Relaxed structures: P-3m1 MgCl2(0001) on Imma MgB7(001)

6 cells of MgCl2(0001) on 1 of MgB7(001), with [1-100] along [100]; the film is strained by −4.0% and −4.9% in the plane and +3.8% along its normal. The learned potential PET-MAD placed the film on the substrate, for up to three pairs of terminations. DFT then relaxed up to 6 Å on each side of the interface, with the rest of the substrate held and the rest of the film rigid, and the same atoms of each slab alone.

The interface (112 B, 48 Cl and 40 Mg atoms), relaxed in r2SCAN+rVV10:
200
Lattice="5.9545 0 0 0 10.416 0 0 0 53.76" pbc="T T F"
Mg 4.224 2.604 7.217
B 2.976 0.795 7.82
B 2.973 4.412 7.818
B 2.128 5.84 7.987
B 3.811 5.856 7.986
B 2.132 9.782 7.985
B 3.813 9.765 7.986
Mg 0.066 7.788 8.077
B 0.018 1.772 8.449
B 0.018 3.437 8.449
B 1.458 0.854 8.731
B 1.456 4.353 8.734
B 4.506 0.82 8.751
B 4.503 4.387 8.754
B 2.967 6.96 9.059
B 2.97 8.664 9.059
B 2.972 1.749 9.345
B 2.972 3.457 9.345
B 1.463 6.008 9.57
B 4.486 6.025 9.57
B 1.463 9.613 9.567
B 4.486 9.598 9.571
B 5.952 6.729 10.142
B 5.952 8.891 10.137
B 2.047 0.68 10.474
B 3.905 0.677 10.479
B 2.049 4.525 10.476
B 3.904 4.53 10.48
Mg 0.053 2.602 10.594
B 2.976 6.04 10.62
B 2.977 9.583 10.62
Mg 1.499 7.813 11.223
Mg 4.457 7.813 11.23
B 0.001 6.072 11.812
B 0 9.551 11.809
B 0.939 0.661 11.911
B 5.013 0.662 11.908
B 0.94 4.546 11.911
B 5.014 4.545 11.908
Mg 2.977 2.604 12.135
B 2.977 6.684 12.298
B 2.977 8.94 12.298
B 1.471 6.022 12.87
B 4.483 6.022 12.87
B 1.471 9.601 12.87
B 4.483 9.601 12.87
B 0 1.733 13.034
B 0 3.475 13.034
B 0 6.941 13.43
B 0 8.683 13.43
B 1.471 0.815 13.593
B 4.483 0.815 13.593
B 1.471 4.394 13.593
B 4.484 4.394 13.593
B 2.977 1.476 14.165
B 2.977 3.732 14.165
Mg 2.977 7.812 14.328
B 0.927 5.874 14.554
B 5.027 5.874 14.554
B 0.927 9.75 14.554
B 5.027 9.75 14.554
B 0 0.861 14.659
B 0 4.347 14.659
Mg 1.489 2.604 15.255
Mg 4.466 2.604 15.255
B 2.977 0.861 15.851
B 2.977 4.347 15.851
B 2.05 5.874 15.956
B 3.904 5.874 15.956
B 2.05 9.75 15.956
B 3.904 9.75 15.956
Mg 0 7.812 16.181
B 0 1.476 16.344
B 0 3.732 16.344
B 1.506 0.815 16.916
B 4.448 0.815 16.916
B 1.506 4.394 16.916
B 4.448 4.394 16.916
B 2.977 6.941 17.08
B 2.977 8.683 17.08
B 2.977 1.733 17.476
B 2.977 3.475 17.476
B 1.506 6.022 17.64
B 4.448 6.022 17.64
B 1.506 9.601 17.64
B 4.448 9.601 17.64
B 0 6.684 18.212
B 0 8.94 18.212
Mg 5.867 2.604 18.403
B 2.044 0.645 18.593
B 3.909 0.654 18.6
B 2.044 4.564 18.592
B 3.91 4.554 18.6
B 2.983 6.079 18.704
B 2.982 9.545 18.704
Mg 1.496 7.812 19.305
Mg 4.492 7.812 19.346
Mg 2.862 2.609 19.92
B 0.007 6.039 19.895
B 0.007 9.584 19.895
B 0.928 0.68 20.01
B 5.034 0.679 20.019
B 0.93 4.527 20.012
B 5.034 4.528 20.021
B 2.988 6.695 20.405
B 2.987 8.928 20.405
B 1.517 5.984 20.946
B 1.517 9.64 20.947
B 4.453 5.992 20.972
B 4.452 9.631 20.971
B 0.024 1.764 21.094
B 0.026 3.444 21.096
B 0.009 6.926 21.493
B 0.008 8.696 21.493
B 1.558 0.881 21.716
B 1.561 4.329 21.719
B 4.482 0.901 21.761
B 4.485 4.306 21.766
B 3.032 1.775 22.023
B 3.036 3.432 22.032
Mg 2.284 7.811 22.446
B 5.231 5.711 22.459
B 5.227 9.912 22.458
B 0.907 5.799 22.601
B 0.903 9.828 22.599
B 0.058 0.91 22.677
B 0.063 4.296 22.682
Mg 1.487 2.599 23.537
Cl 1.791 1.013 25.995
Cl 4.767 2.729 26.038
Cl 1.79 4.436 25.998
Cl 4.753 6.195 25.998
Cl 1.776 7.933 26.016
Cl 4.75 9.672 26
Mg 3.786 0.992 27.438
Mg 3.779 4.463 27.436
Mg 0.783 6.202 27.418
Mg 3.767 7.933 27.427
Mg 0.78 9.657 27.42
Mg 0.789 2.731 27.48
Cl 2.772 9.677 28.847
Cl 5.768 0.975 28.867
Cl 2.787 2.724 28.872
Cl 5.763 4.477 28.869
Cl 2.772 6.192 28.85
Cl 5.75 7.932 28.858
Cl 1.761 0.987 31.956
Cl 4.738 2.723 31.956
Cl 1.761 4.459 31.956
Cl 4.738 6.195 31.956
Cl 1.761 7.931 31.956
Cl 4.738 9.667 31.956
Mg 3.749 0.988 33.383
Mg 0.772 2.724 33.383
Mg 3.749 4.46 33.383
Mg 0.772 6.196 33.383
Mg 3.749 7.932 33.383
Mg 0.772 9.668 33.383
Cl 5.738 0.988 34.809
Cl 2.76 2.724 34.809
Cl 5.738 4.46 34.809
Cl 2.76 6.196 34.809
Cl 5.738 7.931 34.809
Cl 2.76 9.668 34.809
Cl 1.761 0.987 38.022
Cl 4.738 2.723 38.022
Cl 1.761 4.459 38.022
Cl 4.738 6.195 38.022
Cl 1.761 7.931 38.022
Cl 4.738 9.667 38.022
Mg 3.749 0.988 39.448
Mg 0.772 2.724 39.448
Mg 3.749 4.46 39.448
Mg 0.772 6.196 39.448
Mg 3.749 7.932 39.448
Mg 0.772 9.668 39.448
Cl 5.738 0.988 40.875
Cl 2.76 2.724 40.875
Cl 5.738 4.46 40.875
Cl 2.76 6.196 40.875
Cl 5.738 7.931 40.875
Cl 2.76 9.668 40.875
Cl 1.777 0.985 44.029
Cl 4.755 2.721 44.029
Cl 1.777 4.457 44.029
Cl 4.755 6.193 44.029
Cl 1.777 7.929 44.029
Cl 4.755 9.665 44.029
Mg 3.766 0.987 45.456
Mg 0.788 2.723 45.456
Mg 3.766 4.459 45.456
Mg 0.788 6.195 45.456
Mg 3.766 7.931 45.456
Mg 0.788 9.667 45.456
Cl 5.752 0.987 46.89
Cl 2.775 2.723 46.89
Cl 5.752 4.459 46.89
Cl 2.775 6.195 46.89
Cl 5.752 7.931 46.89
Cl 2.775 9.667 46.89

The strained slab of P-3m1 MgCl2(0001) alone (48 Cl and 24 Mg atoms), relaxed in r2SCAN+rVV10:
72
Lattice="5.9545 0 0 0 10.416 0 0 0 34.56" pbc="T T F"
Cl 1.831 1.068 6.837
Cl 4.808 2.805 6.838
Cl 1.831 4.541 6.838
Cl 4.808 6.276 6.838
Cl 1.831 8.012 6.838
Cl 4.808 9.749 6.837
Mg 3.818 1.071 8.271
Mg 0.841 2.807 8.272
Mg 3.818 4.543 8.273
Mg 0.841 6.278 8.273
Mg 3.82 8.015 8.272
Mg 0.841 9.751 8.272
Cl 5.807 1.069 9.696
Cl 2.83 2.805 9.696
Cl 5.807 4.54 9.697
Cl 2.83 6.277 9.697
Cl 5.805 8.013 9.696
Cl 2.83 9.749 9.696
Cl 1.831 1.067 12.789
Cl 4.808 2.803 12.789
Cl 1.831 4.539 12.789
Cl 4.808 6.275 12.789
Cl 1.831 8.011 12.789
Cl 4.808 9.747 12.789
Mg 3.819 1.068 14.215
Mg 0.842 2.804 14.215
Mg 3.819 4.54 14.215
Mg 0.842 6.276 14.215
Mg 3.819 8.012 14.215
Mg 0.842 9.748 14.215
Cl 5.808 1.068 15.642
Cl 2.83 2.804 15.642
Cl 5.808 4.54 15.642
Cl 2.83 6.276 15.642
Cl 5.808 8.012 15.642
Cl 2.83 9.748 15.642
Cl 1.831 1.067 18.854
Cl 4.808 2.803 18.854
Cl 1.831 4.539 18.854
Cl 4.808 6.275 18.854
Cl 1.831 8.011 18.854
Cl 4.808 9.747 18.854
Mg 3.819 1.068 20.281
Mg 0.842 2.804 20.281
Mg 3.819 4.54 20.281
Mg 0.842 6.276 20.281
Mg 3.819 8.012 20.281
Mg 0.842 9.748 20.281
Cl 5.808 1.068 21.707
Cl 2.83 2.804 21.707
Cl 5.808 4.54 21.707
Cl 2.83 6.276 21.707
Cl 5.808 8.012 21.707
Cl 2.83 9.748 21.707
Cl 1.847 1.065 24.862
Cl 4.825 2.801 24.862
Cl 1.847 4.537 24.862
Cl 4.825 6.273 24.862
Cl 1.847 8.009 24.862
Cl 4.825 9.745 24.862
Mg 3.836 1.067 26.289
Mg 0.858 2.803 26.289
Mg 3.836 4.539 26.289
Mg 0.858 6.275 26.289
Mg 3.836 8.011 26.289
Mg 0.858 9.747 26.289
Cl 5.822 1.067 27.723
Cl 2.845 2.803 27.723
Cl 5.822 4.539 27.723
Cl 2.845 6.275 27.723
Cl 5.822 8.011 27.723
Cl 2.845 9.747 27.723
